Relaxed surfaces of CdAl2In4Se4As4 (I-4m2)

Miller indices refer to the conventional cell with roughly a = 8.3 Å, c = 11.8 Å. A slab's termination, or an adsorbate's site, needn't be the most stable one. Unless it was free, the lattice is the bulk crystal's, which may come from another functional.

A (001) slab (8 Al, 16 As, 4 Cd, 16 In and 16 Se atoms), relaxed in r2SCAN+rVV10 with the first 22 atoms held:
60
Lattice="8.4423 0 0 0 16.8845 0 0 0 25.9111" pbc="T T F"
Se 2.122 0 11.65
Se 6.321 0 11.65
As 2.027 4.221 11.639
As 6.415 4.221 11.639
Se 2.122 8.442 11.65
Se 6.321 8.442 11.65
As 2.027 12.663 11.639
As 6.415 12.663 11.639
Al 4.221 0 12.904
Al 4.221 8.442 12.904
Al 0 4.221 13.008
Cd 4.221 4.221 12.956
Al 0 12.663 13.008
Cd 4.221 12.663 12.956
As 4.221 2.027 14.272
Se 0 2.122 14.261
Se 0 6.321 14.261
As 4.221 6.415 14.272
As 4.221 10.469 14.272
Se 0 10.564 14.261
Se 0 14.763 14.261
As 4.221 14.857 14.272
Al 4.221 0 7.079
Cd 0 0 7.922
As 0 2.471 8.328
As 0 7.192 8.332
As 0 9.693 8.332
As 0 14.414 8.328
Se 4.221 2.127 8.604
Se 4.221 14.757 8.604
Se 4.221 6.457 8.801
Se 4.221 10.427 8.801
In 1.99 2.125 10.013
In 6.452 2.125 10.013
In 1.787 6.193 9.979
In 6.655 6.193 9.979
Al 4.221 8.442 10.021
In 1.787 10.691 9.979
In 6.655 10.691 9.979
In 1.99 14.76 10.013
In 6.452 14.76 10.013
Al 0 4.152 15.878
In 2.2 6.655 15.916
In 6.242 6.655 15.916
In 2.2 10.229 15.916
In 6.242 10.229 15.916
Al 0 12.732 15.878
In 2.315 1.805 15.972
In 6.127 1.805 15.972
In 2.315 15.079 15.972
In 6.127 15.079 15.972
Se 1.972 4.225 17.13
Se 6.47 4.225 17.13
Se 1.972 12.659 17.13
Se 6.47 12.659 17.13
As 1.237 8.442 17.605
As 7.206 8.442 17.605
As 2.488 0 17.843
As 5.954 0 17.843
Cd 0 0 18.001

A (110) slab (8 Al, 16 As, 4 Cd, 16 In and 16 Se atoms), relaxed in r2SCAN+rVV10:
60
Lattice="11.5311 0 0 0 11.9392 0 0 0 26.4391" pbc="T T F"
In 9.319 2.307 7.313
Cd 11.368 0.172 7.851
As 1.632 1.804 8.524
In 7.346 9.365 8.608
As 5.031 5.11 8.703
Se 1.346 7.666 8.701
Se 10.331 4.407 8.787
Se 4.501 10.05 8.768
As 9.917 10.239 8.789
Se 7.118 1.629 8.864
As 6.563 6.9 9.405
In 3.005 0.087 9.986
In 2.875 6.046 10.042
Al 0.146 2.921 10.189
Al 5.96 3.285 10.242
Al 0.051 8.861 10.229
In 8.658 0.06 10.352
In 8.812 5.811 10.379
Al 5.284 8.723 10.601
As 4.563 1.651 11.467
As 6.998 10.213 11.54
As 1.434 4.474 11.585
Se 1.276 10.566 11.553
Se 10.353 1.493 11.758
As 10.224 7.479 11.765
Se 7.221 4.442 11.974
Se 4.122 7.35 12.102
In 3.045 3.06 13.021
Cd 5.824 0.107 13.134
In 8.42 8.75 13.139
Cd 0.059 5.863 13.305
In 2.654 9.159 13.3
In 8.811 2.91 13.418
Se 9.887 10.559 14.337
Se 1.455 1.528 14.465
Se 4.587 4.477 14.681
As 4.458 10.43 14.675
As 7.2 1.495 14.855
Se 7.042 7.343 14.887
As 1.233 7.695 14.899
As 10.329 4.319 14.972
Al 11.049 9.186 15.838
In 3.046 0.158 16.06
In 2.892 5.909 16.087
Al 0.195 2.684 16.197
Al 5.816 9.048 16.21
Al 5.912 3.048 16.25
In 8.641 11.863 16.397
In 8.771 5.883 16.453
As 0.798 11.009 17.034
Se 1.352 4.341 17.575
As 4.152 7.67 17.65
As 10.797 0.86 17.736
Se 4.565 1.563 17.653
Se 10.266 7.858 17.671
Se 7.111 10.243 17.738
In 1.58 8.543 17.831
As 7.398 4.166 17.915
Cd 5.603 5.798 18.588
In 3.554 3.662 19.126

A (001) slab (8 Al, 16 As, 4 Cd, 16 In and 16 Se atoms), relaxed in r2SCAN+rVV10 with the first 22 atoms held:
60
Lattice="8.4423 0 0 0 16.8845 0 0 0 26.015" pbc="T T F"
As 2.194 0 11.691
As 6.248 0 11.691
Se 2.099 4.221 11.702
Se 6.343 4.221 11.702
As 2.194 8.442 11.691
As 6.248 8.442 11.691
Se 2.099 12.663 11.702
Se 6.343 12.663 11.702
Cd 0 0 13.008
Al 0 4.221 12.956
Cd 0 8.442 13.008
Al 0 12.663 12.956
Al 4.221 0 13.059
Al 4.221 8.442 13.059
Se 4.221 2.099 14.313
As 0 2.194 14.324
As 0 6.248 14.324
Se 4.221 6.343 14.313
Se 4.221 10.542 14.313
As 0 10.636 14.324
As 0 14.69 14.324
Se 4.221 14.785 14.313
Cd 4.221 4.523 7.819
Al 4.221 16.586 8.228
As 4.221 11.24 8.311
As 4.221 13.837 8.438
As 4.221 2.105 8.521
As 4.221 6.894 8.472
Se 0 1.813 8.559
Se 0 6.359 8.561
Se 0 10.645 8.819
Se 0 14.581 8.839
In 2.107 6.388 10.015
In 6.335 6.388 10.015
In 2.45 10.312 9.976
In 5.992 10.312 9.976
In 2.018 2.132 10.1
In 6.424 2.132 10.1
Al 0 12.59 10.08
In 2.381 14.887 10.086
In 6.061 14.887 10.086
Al 4.221 0.068 15.927
In 2.002 14.421 15.946
In 6.44 14.421 15.946
In 1.899 2.492 16.015
In 6.544 2.492 16.015
In 2.049 6.336 15.959
In 6.393 6.336 15.959
In 2.221 10.315 15.952
In 6.221 10.315 15.952
Al 0 12.121 16.77
Se 2.241 16.849 17.144
Se 6.201 16.849 17.144
Se 2.088 8.366 17.516
Se 6.354 8.366 17.516
As 2.217 12.453 17.607
As 6.225 12.453 17.607
As 1.76 4.356 17.75
As 6.683 4.356 17.75
Cd 4.221 4.336 18.006

A (100) slab (6 Al, 12 As, 3 Cd, 12 In and 12 Se atoms), relaxed in r2SCAN+rVV10 with the first 15 atoms held:
45
Lattice="8.4423 0 0 0 11.5311 0 0 0 25.0163" pbc="T T F"
Cd 4.221 0 11.411
Al 0 0.052 11.411
Se 2.099 4.46 11.411
Se 6.343 4.46 11.411
Al 0 5.714 11.411
As 2.027 10.214 11.411
As 6.415 10.214 11.411
As 0 7.082 13.438
Se 0 1.306 13.511
Se 4.221 7.071 13.533
In 2.068 8.648 13.479
In 6.374 8.648 13.479
As 4.221 1.317 13.605
In 2.153 2.883 13.564
In 6.289 2.883 13.564
As 2.29 4.299 6.896
As 6.152 4.299 6.896
Se 2.178 10.152 7.238
Se 6.264 10.152 7.238
Cd 0 5.344 7.405
Al 4.221 5.417 7.795
Al 4.221 11.056 7.819
In 2.094 2.933 9.086
In 6.348 2.933 9.086
Se 0 1.299 9.329
As 4.221 1.441 9.284
In 2.05 8.632 9.294
In 6.392 8.632 9.294
As 0 7.049 9.383
Se 4.221 7.083 9.55
Al 4.221 5.704 15.562
Se 2.079 10.339 15.589
Se 6.363 10.339 15.589
Al 4.221 0.025 15.688
As 2.138 4.438 15.71
As 6.305 4.438 15.71
Cd 0 5.959 15.817
In 2.179 2.43 17.337
In 6.263 2.43 17.337
In 1.968 8.437 17.289
In 6.474 8.437 17.289
Se 4.221 7.085 17.644
As 4.221 0.925 17.976
Se 0 1.506 18.298
As 0 7.17 18.292

A (112) slab (6 Al, 12 As, 3 Cd, 12 In and 12 Se atoms), relaxed in r2SCAN+rVV10 with the first 15 atoms held:
45
Lattice="8.2992 0 0 0 11.9392 0 0 0 24.9706" pbc="T T F"
As 2.552 1.551 11.337
Se 2.596 7.47 11.365
Cd 4.582 0 11.468
In 0.433 0.06 11.468
In 0.433 5.91 11.468
As 6.613 1.551 11.599
Se 6.569 7.47 11.571
Se 4.754 4.469 13.449
In 2.537 2.985 13.5
Al 6.765 8.954 13.504
As 4.784 10.388 13.493
Al 6.693 2.985 13.579
As 0.376 4.418 13.59
In 2.623 8.954 13.583
Se 0.405 10.439 13.634
As 6.522 7.581 6.961
As 2.441 7.834 7.193
Se 6.667 1.368 7.338
Se 2.289 1.669 7.438
Cd 0.378 6.385 7.642
In 4.419 0.391 7.903
In 4.439 6.411 7.917
In 6.617 8.91 9.185
Al 2.474 3.016 9.338
As 0.489 4.443 9.329
Al 2.366 8.924 9.342
Se 0.471 10.461 9.325
In 6.667 2.93 9.352
As 4.406 10.292 9.478
Se 4.445 4.421 9.655
Se 6.914 1.404 15.447
In 4.786 6.156 15.504
As 6.992 7.504 15.503
Se 2.522 1.456 15.734
In 4.71 11.806 15.683
As 2.578 7.485 15.783
Cd 0.624 5.726 15.859
Al 2.673 3.316 17.164
In 7.102 3.212 17.273
Al 2.73 9.343 17.32
In 6.828 9.374 17.27
Se 4.733 4.434 17.686
As 4.673 10.661 18.071
As 0.845 4.434 18.229
Se 0.772 10.292 18.176
